Relaxed structures from a DFT study of these cases:
- methoxo(methyl)bis(methylcyclopentadienyl)hafnium adsorbed on a full inhibitor layer of ethanol (bound by EtOH → C2H5O* + ½ H2; 4.7 per nm²) on bare Cu(111)
- the reaction [C2H5O]* + Hf(MeCp)2Me(OMe) → Me* + [C2H5O]Hf(MeCp)2(OMe) (Hf(MeCp)2Me(OMe) = methoxo(methyl)bis(methylcyclopentadienyl)hafnium) at a full inhibitor layer of ethanol (bound by EtOH → C2H5O* + ½ H2; 4.7 per nm²) on bare Cu(111)
- the reaction Hf(MeCp)2Me(OMe) → Hf(MeCp)2(OMe)* + Me* (Hf(MeCp)2Me(OMe) = methoxo(methyl)bis(methylcyclopentadienyl)hafnium) at a full inhibitor layer of ethanol (bound by EtOH → C2H5O* + ½ H2; 4.7 per nm²) on bare Cu(111)
- methoxo(methyl)bis(methylcyclopentadienyl)hafnium adsorbed on a full inhibitor layer of ethanol (bound by EtOH → C2H5O* + ½ H2; 4.7 per nm²), less one molecule per cell, on bare Cu(111)
- the reaction [C2H5O]* + Hf(MeCp)2Me(OMe) → Me* + [C2H5O]Hf(MeCp)2(OMe) (Hf(MeCp)2Me(OMe) = methoxo(methyl)bis(methylcyclopentadienyl)hafnium) at a full inhibitor layer of ethanol (bound by EtOH → C2H5O* + ½ H2; 4.7 per nm²), less one molecule per cell, on bare Cu(111)

They can include metastable forms and reference structures, such as a clean host or a free molecule. Learned potentials proposed many of the starting structures, and made any amorphous part.

A slab (C28Cu108H55HfO8), relaxed in r2SCAN+rVV10 with the first 54 atoms held:
200
Lattice="13.0813 0 0 -6.5407 11.3288 0 0 0 30" pbc="T T F"
Cu 2.907 0 6
Cu 7.267 0 6
Cu 11.628 0 6
Cu 0.727 1.259 6
Cu 5.087 1.259 6
Cu 9.448 1.259 6
Cu -1.454 2.518 6
Cu 2.907 2.518 6
Cu 7.267 2.518 6
Cu 0.727 3.776 6
Cu 5.087 3.776 6
Cu 9.448 3.776 6
Cu -1.454 5.035 6
Cu 2.907 5.035 6
Cu 7.267 5.035 6
Cu -3.634 6.294 6
Cu 0.727 6.294 6
Cu 5.087 6.294 6
Cu -1.454 7.553 6
Cu 2.907 7.553 6
Cu 7.267 7.553 6
Cu -3.634 8.811 6
Cu 0.727 8.811 6
Cu 5.087 8.811 6
Cu -5.814 10.07 6
Cu -1.453 10.07 6
Cu 2.907 10.07 6
Cu 1.454 0 8.056
Cu 5.814 0 8.056
Cu 10.174 0 8.056
Cu -0.727 1.259 8.056
Cu 3.634 1.259 8.056
Cu 7.994 1.259 8.056
Cu 1.454 2.518 8.056
Cu 5.814 2.518 8.056
Cu 10.174 2.518 8.056
Cu -0.727 3.776 8.056
Cu 3.634 3.776 8.056
Cu 7.994 3.776 8.056
Cu -2.907 5.035 8.056
Cu 1.454 5.035 8.056
Cu 5.814 5.035 8.056
Cu -0.727 6.294 8.056
Cu 3.634 6.294 8.056
Cu 7.994 6.294 8.056
Cu -2.907 7.553 8.056
Cu 1.454 7.553 8.056
Cu 5.814 7.553 8.056
Cu -5.087 8.811 8.056
Cu -0.727 8.811 8.056
Cu 3.634 8.811 8.056
Cu -2.907 10.07 8.056
Cu 1.454 10.07 8.056
Cu 5.814 10.07 8.056
Cu 2.182 1.248 10.09
Cu 6.509 1.247 10.087
Cu 10.892 1.244 10.132
Cu -0.027 2.529 10.127
Cu 4.343 2.494 10.09
Cu 8.719 2.504 10.082
Cu 2.178 3.757 10.125
Cu 6.545 3.784 10.098
Cu 10.883 3.756 10.081
Cu 0.001 5.027 10.077
Cu 4.334 5.015 10.093
Cu 8.713 5.018 10.129
Cu -2.201 6.304 10.121
Cu 2.177 6.283 10.111
Cu 6.547 6.281 10.083
Cu 0.007 7.543 10.135
Cu 8.711 7.534 10.084
Cu 4.354 7.551 10.112
Cu -2.18 8.804 10.081
Cu 2.158 8.795 10.117
Cu 6.535 8.785 10.11
Cu -0.005 10.037 10.109
Cu -4.377 10.083 10.121
Cu 4.352 10.053 10.108
Cu -2.181 11.309 10.13
Cu 2.192 11.324 10.116
Cu 6.52 11.312 10.072
Cu 7.244 0.026 12.079
Cu 11.603 0.031 12.129
Cu 0.709 1.255 12.054
Cu 2.889 2.53 12.146
Cu 7.233 2.501 12.083
Cu 5.093 3.764 12.091
Cu 9.418 3.789 12.123
Cu -1.476 5.022 12.057
Cu 0.686 6.288 12.12
Cu 5.089 6.251 12.082
Cu 2.946 7.489 12.149
Cu 7.258 7.555 12.125
Cu -3.653 8.809 12.062
Cu -5.786 10.061 12.135
Cu -1.481 10.092 12.146
Cu 2.891 10.109 12.133
Cu 9.379 1.22 12.187
Cu 5.138 1.259 12.179
Cu -1.42 2.521 12.19
Cu 0.692 3.717 12.166
Cu 2.996 5.012 12.181
Cu 7.213 4.954 12.191
Cu -3.598 6.283 12.189
Cu -1.496 7.484 12.156
Cu 5.084 8.719 12.159
Cu 0.757 8.817 12.221
Cu -3.679 11.268 12.188
O 3.617 1.257 13.53
O 10.11 2.536 13.54
O 1.465 5.042 13.489
O 7.94 6.283 13.529
O -0.834 8.784 13.518
O 5.772 10.08 13.507
O 2.422 8.783 13.569
H 0.915 0.568 14.517
H 7.895 3.469 14.742
H 12.328 1.054 14.844
C 3.755 1.315 14.944
H 5.625 2.38 14.925
C 9.9 2.71 14.934
C 1.398 5.024 14.906
H -0.686 5.562 14.948
C 7.787 6.405 14.938
H 5.709 6.966 14.869
H -2.501 7.223 14.906
C -0.939 8.693 14.929
H -3.077 8.894 14.936
C 6.113 10.257 14.873
H 3.154 10.987 14.9
H 7.99 1.72 14.985
H 4.198 3.42 14.997
H -0.377 3.822 15.029
H 5.982 5.229 15.049
C 2.671 8.891 14.958
C 0.031 0.347 15.129
H 6.905 9.541 15.129
H 10.345 3.667 15.239
H 8.144 7.395 15.247
H 3.697 8.555 15.163
H 1.449 10.641 15.204
H 4.192 0.367 15.288
C 8.428 2.678 15.279
H 2.051 4.223 15.276
H 1.792 5.975 15.287
H -0.172 7.997 15.295
C -2.314 8.214 15.331
H 2.76 1.405 15.401
C 4.626 2.48 15.359
C -0.024 4.799 15.371
H 8.429 5.659 15.426
C 6.344 6.215 15.352
H -0.727 9.68 15.362
C 2.469 10.315 15.428
H 10.43 1.913 15.473
H 1.996 8.216 15.5
H 5.239 10.022 15.494
H 0.294 0.508 16.179
H 4.717 2.533 16.447
H 8.273 2.821 16.353
H 6.239 6.31 16.437
H -2.426 8.162 16.417
H -0.096 4.839 16.462
H -4.391 10.423 16.459
H 2.636 10.409 16.505
H -0.711 2.34 17.211
H 1.755 3.21 17.371
H 6.703 8.863 17.388
C -4.424 9.938 17.424
H 4.911 10.925 17.622
H -1.439 10.297 17.65
H 4.215 0.474 17.895
H 10.801 2.676 17.932
C 7.608 9.126 17.917
C -1.232 2.464 18.161
C 2.059 2.81 18.346
C -2.148 10.808 18.308
O 1.83 1.44 18.414
C -3.424 10.043 18.419
H 3.127 3.021 18.477
C 5.176 11.24 18.621
H -0.821 3.341 18.661
C 11.953 1.252 19.026
H 1.512 3.357 19.126
C 7.957 8.722 19.228
H -1.672 10.924 19.283
Hf -5.5 11.228 19.289
C -3.869 9.292 19.535
H 5.103 9.34 19.788
C 5.259 10.408 19.77
H 7.363 8.104 19.884
C 12.253 1.226 20.401
H -3.337 9.187 20.468
C 5.613 11.215 20.865
H -0.565 2.085 21.001
H 3.148 0.346 21.109
C 2.065 0.29 21.259
H 1.743 1.255 21.665
H 5.784 10.883 21.877
H -4.654 10.87 22.038

A slab (C28Cu108H55HfO8), relaxed in r2SCAN+rVV10 with the first 54 atoms held:
200
Lattice="13.0813 0 0 -6.5407 11.3288 0 0 0 30" pbc="T T F"
Cu 2.907 0 6
Cu 7.267 0 6
Cu 11.628 0 6
Cu 0.727 1.259 6
Cu 5.087 1.259 6
Cu 9.448 1.259 6
Cu -1.454 2.518 6
Cu 2.907 2.518 6
Cu 7.267 2.518 6
Cu 0.727 3.776 6
Cu 5.087 3.776 6
Cu 9.448 3.776 6
Cu -1.454 5.035 6
Cu 2.907 5.035 6
Cu 7.267 5.035 6
Cu -3.634 6.294 6
Cu 0.727 6.294 6
Cu 5.087 6.294 6
Cu -1.454 7.553 6
Cu 2.907 7.553 6
Cu 7.267 7.553 6
Cu -3.634 8.811 6
Cu 0.727 8.811 6
Cu 5.087 8.811 6
Cu -5.814 10.07 6
Cu -1.453 10.07 6
Cu 2.907 10.07 6
Cu 1.454 0 8.056
Cu 5.814 0 8.056
Cu 10.174 0 8.056
Cu -0.727 1.259 8.056
Cu 3.634 1.259 8.056
Cu 7.994 1.259 8.056
Cu 1.454 2.518 8.056
Cu 5.814 2.518 8.056
Cu 10.174 2.518 8.056
Cu -0.727 3.776 8.056
Cu 3.634 3.776 8.056
Cu 7.994 3.776 8.056
Cu -2.907 5.035 8.056
Cu 1.454 5.035 8.056
Cu 5.814 5.035 8.056
Cu -0.727 6.294 8.056
Cu 3.634 6.294 8.056
Cu 7.994 6.294 8.056
Cu -2.907 7.553 8.056
Cu 1.454 7.553 8.056
Cu 5.814 7.553 8.056
Cu -5.087 8.811 8.056
Cu -0.727 8.811 8.056
Cu 3.634 8.811 8.056
Cu -2.907 10.07 8.056
Cu 1.454 10.07 8.056
Cu 5.814 10.07 8.056
Cu 2.181 1.247 10.08
Cu 6.513 1.248 10.085
Cu 10.898 1.244 10.128
Cu -0.025 2.531 10.128
Cu 4.346 2.493 10.085
Cu 8.724 2.507 10.082
Cu 2.175 3.757 10.118
Cu 6.548 3.785 10.096
Cu 10.885 3.759 10.083
Cu 0.002 5.029 10.08
Cu 4.334 5.012 10.087
Cu 8.716 5.019 10.132
Cu -2.2 6.309 10.13
Cu 2.173 6.281 10.107
Cu 6.547 6.28 10.079
Cu 4.351 7.55 10.106
Cu 8.711 7.533 10.081
Cu -2.178 8.801 10.078
Cu 2.157 8.795 10.118
Cu 6.535 8.787 10.109
Cu -0.001 10.036 10.106
Cu -4.377 10.083 10.119
Cu 4.351 10.054 10.105
Cu -2.179 11.311 10.123
Cu 2.195 11.325 10.112
Cu 6.523 11.309 10.073
Cu 0.005 7.545 10.151
Cu 7.252 0.028 12.074
Cu 11.612 0.024 12.129
Cu 0.712 1.254 12.055
Cu 2.89 2.526 12.123
Cu 7.242 2.504 12.083
Cu 5.098 3.761 12.085
Cu 9.42 3.796 12.131
Cu -1.474 5.027 12.062
Cu 5.086 6.248 12.074
Cu 0.686 6.287 12.133
Cu 2.941 7.479 12.141
Cu 7.254 7.551 12.116
Cu 5.071 8.715 12.145
Cu -3.649 8.806 12.054
Cu -5.774 10.055 12.148
Cu -1.475 10.088 12.124
Cu 2.893 10.112 12.135
Cu 9.388 1.218 12.178
Cu 5.153 1.259 12.179
Cu -1.409 2.515 12.19
Cu 0.694 3.717 12.174
Cu 2.997 5.004 12.167
Cu 7.214 4.954 12.192
Cu -3.6 6.286 12.196
Cu -1.494 7.492 12.189
Cu 0.742 8.819 12.243
Cu -3.675 11.272 12.171
O 3.624 1.267 13.503
O 10.134 2.529 13.519
O 1.492 5.033 13.491
O 7.924 6.288 13.532
O 2.381 8.772 13.545
O 5.773 10.042 13.486
O -0.897 8.833 13.564
H -3.307 9.074 14.74
H 0.103 0.841 14.832
H 5.624 6.792 14.823
H -5.172 10.932 14.84
C 3.641 1.381 14.917
C 10.027 2.588 14.932
H 4.251 3.443 14.937
C 1.498 4.999 14.91
C 7.743 6.419 14.935
C 5.912 10.147 14.894
H 8.072 1.69 15.022
H 5.589 2.289 15.042
H 8.06 3.457 14.953
H -2.674 7.439 14.991
C 2.45 8.845 14.958
C -1.168 8.968 14.951
H 2.841 10.955 15.006
H -0.548 4.384 15.093
H 6.047 5.094 15.075
H -0.319 6.137 15.092
H 1.131 10.534 15.089
H 1.903 4.031 15.236
H 8.015 7.441 15.228
H -1.049 10.022 15.235
H 3.959 0.418 15.338
H 2.616 1.572 15.265
H 10.533 3.496 15.286
H 2.173 5.783 15.276
C 6.317 6.119 15.341
C -2.56 8.485 15.288
H 3.46 8.549 15.277
H 6.214 9.167 15.29
H 4.934 10.39 15.325
C -6.148 11.201 15.257
H 10.559 1.724 15.355
C 4.565 2.488 15.371
C 8.58 2.591 15.375
C 0.098 5.191 15.45
H 8.439 5.738 15.445
H 1.747 8.119 15.387
C 2.127 10.243 15.433
H -0.424 8.392 15.517
H -6.051 11.31 16.341
H 6.19 6.247 16.421
H -2.764 8.571 16.36
H 4.556 2.579 16.461
H 8.507 2.632 16.466
H 0.092 5.191 16.544
H 2.167 10.317 16.523
H 11.215 0.512 17.11
H -0.184 2.315 17.194
H 7.745 9.108 17.205
H 2.808 0.027 17.272
H 1.579 2.412 17.364
H 4.804 9.181 17.485
C 0.639 2.308 17.923
H -2.359 10.502 17.98
C 4.493 11.319 18.039
C 4.579 9.921 18.24
C -3.307 10.999 18.21
C -5.189 9.208 18.272
H 0.529 3.188 18.568
O 0.645 1.147 18.684
H 10.906 2.654 18.654
H 3.451 0.539 18.833
C -4.244 10.065 18.897
H 6.469 7.712 19.117
C 10.716 0.61 19.268
C 7.232 8.458 19.281
C 10.524 2.074 19.494
Hf 6.489 10.874 19.51
H 9.463 2.312 19.608
C 4.3 9.668 19.606
H 4.282 8.701 20.085
C 4.063 10.91 20.236
C -4.38 9.887 20.288
H 11.033 2.413 20.398
C 7.715 8.892 20.527
H -3.828 10.423 21.045
H 3.841 11.056 21.282
H 7.389 8.546 21.496
C 0.021 0.313 21.63
H -0.645 1.17 21.775
H 1.034 0.65 21.867
H 6.288 10.894 22.382

A slab (C14Cu108H35O7), relaxed in r2SCAN+rVV10 with the first 54 atoms held:
164
Lattice="13.0813 0 0 -6.5407 11.3288 0 0 0 25" pbc="T T F"
Cu 2.907 0 6
Cu 7.267 0 6
Cu 11.628 0 6
Cu 0.727 1.259 6
Cu 5.087 1.259 6
Cu 9.448 1.259 6
Cu -1.454 2.518 6
Cu 2.907 2.518 6
Cu 7.267 2.518 6
Cu 0.727 3.776 6
Cu 5.087 3.776 6
Cu 9.448 3.776 6
Cu -1.454 5.035 6
Cu 2.907 5.035 6
Cu 7.267 5.035 6
Cu -3.634 6.294 6
Cu 0.727 6.294 6
Cu 5.087 6.294 6
Cu -1.454 7.553 6
Cu 2.907 7.553 6
Cu 7.267 7.553 6
Cu -3.634 8.811 6
Cu 0.727 8.811 6
Cu 5.087 8.811 6
Cu -5.814 10.07 6
Cu -1.453 10.07 6
Cu 2.907 10.07 6
Cu 1.454 0 8.056
Cu 5.814 0 8.056
Cu 10.174 0 8.056
Cu -0.727 1.259 8.056
Cu 3.634 1.259 8.056
Cu 7.994 1.259 8.056
Cu 1.454 2.518 8.056
Cu 5.814 2.518 8.056
Cu 10.174 2.518 8.056
Cu -0.727 3.776 8.056
Cu 3.634 3.776 8.056
Cu 7.994 3.776 8.056
Cu -2.907 5.035 8.056
Cu 1.454 5.035 8.056
Cu 5.814 5.035 8.056
Cu -0.727 6.294 8.056
Cu 3.634 6.294 8.056
Cu 7.994 6.294 8.056
Cu -2.907 7.553 8.056
Cu 1.454 7.553 8.056
Cu 5.814 7.553 8.056
Cu -5.087 8.811 8.056
Cu -0.727 8.811 8.056
Cu 3.634 8.811 8.056
Cu -2.907 10.07 8.056
Cu 1.454 10.07 8.056
Cu 5.814 10.07 8.056
Cu 8.712 0.006 10.104
Cu 2.186 1.239 10.087
Cu 6.524 1.226 10.128
Cu 10.893 1.251 10.124
Cu -0.029 2.505 10.099
Cu 4.344 2.489 10.086
Cu 8.716 2.512 10.075
Cu 2.193 3.762 10.133
Cu 6.54 3.786 10.093
Cu 10.89 3.761 10.089
Cu -0.003 5.012 10.058
Cu 4.342 5.031 10.101
Cu 8.711 5.023 10.111
Cu -2.194 6.286 10.1
Cu 2.178 6.272 10.081
Cu 6.524 6.287 10.125
Cu 4.363 7.546 10.119
Cu 8.72 7.547 10.103
Cu 0.002 7.553 10.107
Cu -2.189 8.804 10.09
Cu 2.174 8.788 10.1
Cu 6.54 8.794 10.119
Cu -0.007 10.054 10.126
Cu 4.349 10.063 10.098
Cu -2.183 11.306 10.127
Cu 6.535 11.309 10.079
Cu -4.373 10.06 10.166
Cu 11.611 0.046 12.109
Cu 9.401 1.235 12.132
Cu 0.711 1.277 12.071
Cu 7.237 2.515 12.086
Cu 0.709 3.77 12.122
Cu 5.085 3.757 12.066
Cu 9.432 3.792 12.107
Cu -1.418 5.026 12.084
Cu 0.693 6.245 12.084
Cu -3.554 6.258 12.133
Cu -1.43 7.503 12.12
Cu 2.866 7.546 12.108
Cu 7.249 7.577 12.136
Cu 5.05 8.754 12.136
Cu 2.931 10.059 12.082
Cu 7.236 0.04 12.197
Cu 5.133 1.264 12.173
Cu -1.382 2.54 12.204
Cu 2.859 2.545 12.162
Cu 2.846 4.975 12.188
Cu 7.221 4.954 12.186
Cu 5.105 6.26 12.17
Cu 0.716 8.724 12.174
Cu -3.664 8.803 12.174
Cu -5.793 10.082 12.19
Cu -1.435 10.068 12.159
Cu -3.681 11.3 12.18
O 3.647 1.267 13.523
O 10.129 2.518 13.509
O 3.564 6.312 13.537
O 8.048 6.298 13.479
O 1.523 10.062 13.519
O 5.694 10.083 13.506
O -2.156 8.746 13.552
H 1.351 7.265 14.722
H 4.922 3.245 14.782
H 8.015 3.575 14.763
C 1.974 10.29 14.85
H 2.669 11.141 14.835
C 3.746 1.452 14.927
C 9.98 2.708 14.909
H 3.177 3.524 14.918
C 8.076 6.409 14.894
C 3.34 6.475 14.93
H -2.314 7.24 14.944
C -1.901 8.254 14.863
C 5.625 10.263 14.915
H 8.017 1.833 15.015
H 1.407 5.515 14.962
H 6.063 7.124 15.036
H -0.816 8.159 14.991
H -5.42 10.916 15.086
H 5.182 11.245 15.127
H 10.491 3.64 15.187
H 6.217 5.371 15.191
H 3.791 7.425 15.248
H 8.539 7.365 15.16
H 2.541 9.413 15.188
H 4.562 0.823 15.303
C 8.518 2.762 15.295
C 4.004 2.902 15.272
H 8.714 5.613 15.3
C 1.865 6.463 15.262
H 7.426 9.178 15.307
H 4.958 9.501 15.338
H 6.722 0.021 15.362
H 2.815 1.109 15.397
H 10.486 1.886 15.433
H 3.859 5.672 15.468
C 6.679 6.325 15.459
C 7.002 10.16 15.524
H -3.56 9.269 15.785
C 0.821 10.571 15.786
C -2.485 9.157 15.923
H 0.219 9.677 15.94
H -2.037 10.149 15.869
H 1.707 6.606 16.334
H 8.396 2.917 16.371
H 4.113 3.034 16.352
H 6.683 6.423 16.548
H 6.973 10.3 16.608
H 1.187 10.914 16.758
H -2.301 8.748 16.921

A slab (C28Cu108H55HfO8), relaxed in r2SCAN+rVV10 with the first 54 atoms held:
200
Lattice="13.0813 0 0 -6.5407 11.3288 0 0 0 30" pbc="T T F"
Cu 2.907 0 6
Cu 7.267 0 6
Cu 11.628 0 6
Cu 0.727 1.259 6
Cu 5.087 1.259 6
Cu 9.448 1.259 6
Cu -1.454 2.518 6
Cu 2.907 2.518 6
Cu 7.267 2.518 6
Cu 0.727 3.776 6
Cu 5.087 3.776 6
Cu 9.448 3.776 6
Cu -1.454 5.035 6
Cu 2.907 5.035 6
Cu 7.267 5.035 6
Cu -3.634 6.294 6
Cu 0.727 6.294 6
Cu 5.087 6.294 6
Cu -1.454 7.553 6
Cu 2.907 7.553 6
Cu 7.267 7.553 6
Cu -3.634 8.811 6
Cu 0.727 8.811 6
Cu 5.087 8.811 6
Cu -5.814 10.07 6
Cu -1.453 10.07 6
Cu 2.907 10.07 6
Cu 1.454 0 8.056
Cu 5.814 0 8.056
Cu 10.174 0 8.056
Cu -0.727 1.259 8.056
Cu 3.634 1.259 8.056
Cu 7.994 1.259 8.056
Cu 1.454 2.518 8.056
Cu 5.814 2.518 8.056
Cu 10.174 2.518 8.056
Cu -0.727 3.776 8.056
Cu 3.634 3.776 8.056
Cu 7.994 3.776 8.056
Cu -2.907 5.035 8.056
Cu 1.454 5.035 8.056
Cu 5.814 5.035 8.056
Cu -0.727 6.294 8.056
Cu 3.634 6.294 8.056
Cu 7.994 6.294 8.056
Cu -2.907 7.553 8.056
Cu 1.454 7.553 8.056
Cu 5.814 7.553 8.056
Cu -5.087 8.811 8.056
Cu -0.727 8.811 8.056
Cu 3.634 8.811 8.056
Cu -2.907 10.07 8.056
Cu 1.454 10.07 8.056
Cu 5.814 10.07 8.056
Cu 8.712 0.009 10.096
Cu 6.526 1.217 10.129
Cu 10.899 1.245 10.12
Cu 2.181 1.251 10.092
Cu -0.03 2.506 10.097
Cu 4.341 2.492 10.086
Cu 8.722 2.515 10.07
Cu -2.179 3.778 10.131
Cu 2.191 3.762 10.137
Cu 6.536 3.781 10.085
Cu -0.032 5.015 10.083
Cu 4.343 5.034 10.098
Cu 8.717 5.013 10.114
Cu -2.19 6.28 10.137
Cu 2.173 6.271 10.076
Cu 6.522 6.286 10.125
Cu 4.364 7.548 10.112
Cu 8.711 7.52 10.084
Cu -0.005 7.555 10.117
Cu -2.178 8.788 10.076
Cu 2.158 8.783 10.116
Cu 6.543 8.788 10.119
Cu -4.382 10.082 10.119
Cu 0.011 10.055 10.125
Cu 4.346 10.062 10.104
Cu -2.189 11.311 10.107
Cu 6.528 11.309 10.086
Cu -3.658 8.801 12.045
Cu 11.614 0.034 12.14
Cu 9.42 1.238 12.104
Cu 0.713 1.269 12.077
Cu 7.235 2.517 12.071
Cu 0.716 3.753 12.114
Cu 5.081 3.757 12.065
Cu 9.411 3.782 12.118
Cu 0.72 6.24 12.053
Cu 2.878 7.557 12.099
Cu 5.059 8.762 12.137
Cu -1.491 10.1 12.084
Cu 2.898 10.06 12.074
Cu 7.268 0.046 12.223
Cu 5.138 1.267 12.158
Cu -1.385 2.518 12.197
Cu 2.866 2.538 12.195
Cu 2.858 4.971 12.183
Cu 7.214 4.952 12.166
Cu -3.604 6.274 12.156
Cu 5.104 6.262 12.161
Cu -1.497 7.486 12.155
Cu 7.252 7.57 12.158
Cu 0.753 8.751 12.236
Cu -5.785 10.066 12.168
Cu -3.684 11.274 12.169
Cu -1.429 5.044 12.272
O 3.66 1.203 13.518
O 10.101 2.5 13.525
O 7.972 6.241 13.534
O 3.552 6.329 13.536
O -0.888 8.842 13.484
O 5.748 10.056 13.539
O 1.665 10.22 13.676
C -1.552 5.423 14.231
H -2.591 5.467 14.567
H 1.126 6.084 14.555
H -1.038 6.317 14.586
H -3.115 9.639 14.644
H 7.92 1.493 14.697
H 7.814 3.252 14.67
H -1.072 4.543 14.68
H 1.582 7.784 14.685
H 3.206 11.17 14.672
H 3.2 9.42 14.78
C 2.544 10.302 14.788
C 3.804 1.244 14.931
H 5.581 2.446 14.859
C 9.813 2.498 14.907
C 7.918 6.084 14.94
C 3.221 6.412 14.909
H 7.689 8.906 14.878
C -1.065 9.059 14.869
H 5.951 5.211 14.971
H -2.88 7.928 15.021
C 5.864 10.019 14.952
H -0.193 2.032 15.102
C 8.321 2.406 15.147
H 4.086 3.372 15.054
C 1.77 6.788 15.095
H 5.981 6.97 15.126
H -0.677 10.054 15.115
H -5.162 10.649 15.06
H 8.439 5.159 15.214
C -2.523 8.938 15.24
H 4.312 0.329 15.259
H 5.233 9.211 15.345
H 2.808 1.262 15.388
H 10.333 1.65 15.379
C 4.605 2.455 15.35
H 10.224 3.411 15.362
H 1.305 4.222 15.411
H 3.439 5.447 15.384
C 6.488 6.05 15.424
H 8.458 6.912 15.419
H 3.862 7.162 15.393
H -0.465 8.328 15.423
C 7.3 9.802 15.367
H 5.477 10.961 15.367
C 0.393 2.274 15.982
C 1.231 3.417 16.126
H 1.476 6.771 16.149
C 1.837 10.374 16.13
H 8.069 2.411 16.212
H 1.116 11.192 16.159
H -2.693 9.157 16.299
H 4.753 2.464 16.434
H 1.31 9.446 16.354
H 6.439 5.959 16.514
H 7.391 9.675 16.451
H 2.578 10.542 16.92
C 0.578 1.469 17.134
H 9.778 5.287 17.142
H -1.484 7.068 17.051
H 0.098 0.523 17.327
C 1.897 3.347 17.37
H 3.825 4.278 17.493
H 9.828 1.994 17.552
O -0.354 5.492 17.701
H 8.376 4.418 17.75
H 2.476 5.373 17.779
Hf -0.528 3.573 17.857
C 2.835 4.357 17.949
C -0.85 6.779 17.895
C 1.471 2.145 18.006
C 9.323 4.871 18.048
H -0.028 7.502 17.966
C 10.385 2.506 18.322
C 10.212 3.867 18.71
H 9.11 5.704 18.719
H -1.448 6.85 18.813
H 1.816 1.793 18.968
H 2.948 4.21 19.025
H 11.652 0.883 19.177
C 11.333 1.913 19.195
C -1.998 4.107 19.791
C -1.274 2.916 20.08
H -1.86 5.061 20.28
H -0.57 2.778 20.886
